Relaxed crystal structures

SrSc4Si5O17 (P21/m), relaxed in r2SCAN+rVV10:
{"group": "P2_1/m", "cell": {"a": 5.263, "b": 19.176, "c": 6.55, "beta": 106.47}, "sites": [["Sr", "2e", 0.2311, 0.25, 0.2765], ["Sc", "4f", 0.3039, 0.0383, 0.6127], ["Sc", "4f", 0.3575, 0.6603, 0.0386], ["Si", "2e", 0.0652, 0.25, 0.7566], ["Si", "4f", 0.1987, 0.0636, 0.0913], ["Si", "4f", 0.2335, 0.6329, 0.5164], ["O", "2a", 0, 0, 0], ["O", "2e", 0.3655, 0.25, 0.9088], ["O", "2e", 0.8512, 0.25, 0.8918], ["O", "4f", 0.0271, 0.1831, 0.597], ["O", "4f", 0.03, 0.1328, 0.1036], ["O", "4f", 0.0922, 0.5593, 0.5376], ["O", "4f", 0.3753, 0.0756, 0.9246], ["O", "4f", 0.3868, 0.0357, 0.3194], ["O", "4f", 0.3895, 0.6713, 0.7342], ["O", "4f", 0.4179, 0.6273, 0.355]]}

Sr3MgSi2O8 (C2/c), relaxed in r2SCAN+rVV10:
{"group": "C2/c", "cell": {"a": 9.4, "b": 5.442, "c": 13.84, "beta": 90.71}, "sites": [["Sr", "4e", 0, 0.054, 0.25], ["Sr", "8f", 0.1726, 0.4838, 0.5865], ["Mg", "4a", 0, 0, 0], ["Si", "8f", 0.1608, 0.4887, 0.8645], ["O", "8f", 0.0771, 0.2903, 0.4225], ["O", "8f", 0.0756, 0.2336, 0.8871], ["O", "8f", 0.172, 0.4287, 0.2538], ["O", "8f", 0.1828, 0.0307, 0.0822]]}

K3ScSi2O7 (P63/mmc), relaxed in r2SCAN+rVV10:
{"group": "P6_3/mmc", "cell": {"a": 5.6, "c": 13.679}, "sites": [["K", "2b", 0, 0, 0.25], ["K", "4f", "1/3", "2/3", 0.5919], ["Sc", "2a", 0, 0, 0], ["Si", "4f", "1/3", "2/3", 0.1291], ["O", "2c", "1/3", "2/3", 0.25], ["O", "12k", 0.1747, 0.3494, 0.0922]]}
